Relaxed structures: P-421m BaTe3(100) on P42/mnm TiO2(101)

2 cells of BaTe3(100) on 3 of TiO2(101), with [001] along [010]; the film is strained by +3.6% and +2.7% in the plane and −2.7% along its normal. The learned potential PET-MAD placed the film on the substrate, for up to three pairs of terminations. DFT then relaxed up to 6 Å on each side of the interface, with the rest of the substrate held and the rest of the film rigid, and the same atoms of each slab alone.

The interface (12 Ba, 96 O, 36 Te and 48 Ti atoms), relaxed in r2SCAN+rVV10:
192
Lattice="4.5875 0 0 0 16.3744 0 0 0 56" pbc="T T F"
O 0.961 1.795 6.596
O 1.33 4.523 6.597
O 0.961 7.253 6.596
O 1.33 9.981 6.597
O 0.961 12.711 6.596
O 1.33 15.439 6.597
Ti 0.228 0.342 7.401
Ti 2.066 3.07 7.401
Ti 0.228 5.8 7.401
Ti 2.066 8.528 7.401
Ti 0.228 11.258 7.401
Ti 2.066 13.986 7.401
O 3.197 1.435 8.04
O 3.683 4.165 8.042
O 3.197 6.893 8.04
O 3.683 9.623 8.042
O 3.197 12.351 8.04
O 3.683 15.081 8.042
O 0.923 0.213 9.073
O 1.37 2.943 9.074
O 0.923 5.671 9.073
O 1.37 8.401 9.074
O 0.923 11.13 9.073
O 1.37 13.859 9.074
Ti 2.401 1.361 9.753
Ti 4.48 4.089 9.751
Ti 2.401 6.819 9.753
Ti 4.48 9.547 9.751
Ti 2.401 12.277 9.753
Ti 4.48 15.005 9.751
O 3.674 2.569 10.542
O 3.206 5.298 10.543
O 3.674 8.027 10.542
O 3.206 10.756 10.543
O 3.674 13.485 10.542
O 3.206 16.214 10.543
O 1.404 1.347 11.511
O 0.891 4.076 11.512
O 1.404 6.805 11.511
O 0.891 9.534 11.512
O 1.404 12.264 11.511
O 0.891 14.992 11.512
Ti 0 2.554 12.279
Ti 2.294 5.283 12.279
Ti 0 8.012 12.279
Ti 2.294 10.741 12.279
Ti 0 13.47 12.279
Ti 2.294 16.199 12.279
O 3.689 0.998 13.035
O 3.192 3.727 13.035
O 3.689 6.456 13.035
O 3.192 9.185 13.035
O 3.689 11.914 13.035
O 3.192 14.643 13.035
O 0.898 2.507 14.008
O 1.396 5.237 14.008
O 0.898 7.966 14.008
O 1.396 10.695 14.008
O 0.898 13.424 14.008
O 1.396 16.153 14.008
Ti 0 0.952 14.765
Ti 2.294 3.681 14.765
Ti 0 6.41 14.765
Ti 2.294 9.139 14.765
Ti 0 11.868 14.765
Ti 2.294 14.597 14.765
O 3.192 2.125 15.521
O 3.689 4.854 15.521
O 3.192 7.583 15.521
O 3.689 10.312 15.521
O 3.192 13.041 15.521
O 3.689 15.77 15.521
O 0.898 0.905 16.494
O 1.396 3.634 16.494
O 0.898 6.363 16.494
O 1.396 9.092 16.494
O 0.898 11.821 16.494
O 1.396 14.55 16.494
Ti 2.294 2.078 17.25
Ti 0 4.807 17.25
Ti 2.294 7.536 17.25
Ti 0 10.265 17.25
Ti 2.294 12.995 17.25
Ti 0 15.724 17.25
O 3.192 0.522 18.007
O 3.689 3.251 18.007
O 3.192 5.98 18.007
O 3.689 8.71 18.007
O 3.192 11.439 18.007
O 3.689 14.168 18.007
O 1.396 2.032 18.98
O 0.898 4.761 18.98
O 1.396 7.49 18.98
O 0.898 10.219 18.98
O 1.396 12.948 18.98
O 0.898 15.677 18.98
Ti 2.294 0.476 19.736
Ti 0 3.205 19.736
Ti 2.294 5.934 19.736
Ti 0 8.663 19.736
Ti 2.294 11.392 19.736
Ti 0 14.121 19.736
O 3.704 1.661 20.515
O 3.194 4.397 20.491
O 3.696 7.126 20.499
O 3.177 9.849 20.514
O 3.687 12.587 20.492
O 3.185 15.314 20.503
O 1.388 0.444 21.473
O 0.917 3.176 21.454
O 1.388 5.899 21.467
O 0.904 8.632 21.471
O 1.376 11.364 21.453
O 0.905 14.088 21.468
Ti 0.118 1.664 22.2
Ti 0.069 7.039 22.249
Ti 2.175 9.853 22.197
Ti 2.256 4.4 22.296
Ti 0.036 12.59 22.299
Ti 2.224 15.226 22.25
O 3.644 0.088 22.933
O 3.203 2.767 22.949
O 3.232 8.273 22.927
O 3.679 10.954 22.946
O 3.666 5.551 22.967
O 3.215 13.74 22.973
O 1.35 4.291 23.913
O 0.944 12.479 23.913
O 0.889 1.579 24.004
O 0.926 7.079 23.955
O 1.405 9.767 24
O 1.361 15.264 23.958
Ti 2.465 8.106 24.534
Ti 4.413 16.291 24.541
Ti 2.481 2.585 24.613
Ti 4.402 10.774 24.61
Ti 4.441 5.366 24.758
Ti 2.435 13.559 24.765
O 3.54 3.967 25.346
O 3.346 12.158 25.334
O 3.276 1.221 25.539
O 3.249 6.749 25.484
O 3.604 9.404 25.527
O 3.62 14.943 25.492
Te 1.283 5.438 27.166
Te 1.068 13.566 27.219
Ba 3.531 7.999 28.082
Ba 3.353 16.178 28.098
Te 3.042 11.917 28.508
Te 4.008 3.839 28.564
Te 1.168 2.087 29.826
Te 1.132 10.293 29.77
Te 1.258 6.405 30.678
Te 1.226 14.603 30.686
Te 2.907 7.997 32.248
Te 2.907 16.184 32.248
Ba 3.574 3.897 32.261
Ba 3.574 12.084 32.261
Te 1.321 1.494 33.823
Te 1.321 9.681 33.823
Te 1.208 5.587 34.565
Te 1.208 13.774 34.565
Te 4.207 3.904 36.144
Ba 3.549 7.998 36.131
Te 4.207 12.091 36.144
Ba 3.549 16.185 36.131
Te 1.22 2.213 37.7
Te 1.22 10.4 37.7
Te 1.308 6.307 38.449
Te 1.308 14.494 38.449
Ba 3.574 3.897 40.019
Te 2.907 7.997 40.007
Ba 3.574 12.084 40.019
Te 2.907 16.184 40.007
Te 1.321 1.494 41.581
Te 1.321 9.681 41.581
Te 1.208 5.587 42.323
Te 1.208 13.774 42.323
Te 4.207 3.904 43.902
Ba 3.549 7.998 43.889
Te 4.207 12.091 43.902
Ba 3.549 16.185 43.889
Te 1.273 2.213 45.415
Te 1.273 10.4 45.415
Te 1.307 6.529 46.447
Te 1.307 14.716 46.447
Ba 3.567 3.854 47.481
Ba 3.567 12.041 47.481
Te 2.862 0.186 47.986
Te 2.862 8.373 47.986
Te 1.252 1.914 49.441
Te 1.252 10.101 49.441

The strained slab of P-421m BaTe3(100) alone (12 Ba and 36 Te atoms), relaxed in r2SCAN+rVV10:
48
Lattice="4.5875 0 0 0 16.3744 0 0 0 35.84" pbc="T T F"
Te 1.238 5.881 6.569
Te 1.238 14.068 6.569
Te 4.157 4.196 7.995
Te 4.157 12.383 7.995
Ba 3.507 7.869 8.51
Ba 3.507 16.056 8.51
Te 1.153 2.387 9.535
Te 1.153 10.575 9.535
Te 1.222 6.24 10.583
Te 1.222 14.428 10.583
Ba 3.519 3.824 12.109
Te 2.852 7.924 12.097
Ba 3.519 12.011 12.109
Te 2.852 16.111 12.097
Te 1.266 1.421 13.672
Te 1.266 9.608 13.672
Te 1.153 5.514 14.413
Te 1.153 13.701 14.413
Te 4.152 3.831 15.992
Ba 3.494 7.926 15.979
Te 4.152 12.018 15.992
Ba 3.494 16.113 15.979
Te 1.165 2.14 17.549
Te 1.165 10.327 17.549
Te 1.253 6.234 18.298
Te 1.253 14.421 18.298
Ba 3.519 3.824 19.867
Te 2.852 7.924 19.855
Ba 3.519 12.011 19.867
Te 2.852 16.111 19.855
Te 1.266 1.421 21.43
Te 1.266 9.608 21.43
Te 1.153 5.514 22.172
Te 1.153 13.701 22.172
Ba 3.494 7.926 23.737
Ba 3.494 16.113 23.737
Te 4.152 3.831 23.751
Te 4.152 12.018 23.751
Te 1.218 2.141 25.264
Te 1.218 10.328 25.264
Te 1.252 6.456 26.295
Te 1.252 14.643 26.295
Ba 3.512 3.781 27.329
Ba 3.512 11.968 27.329
Te 2.807 0.114 27.834
Te 2.807 8.301 27.834
Te 1.197 1.842 29.29
Te 1.197 10.029 29.29
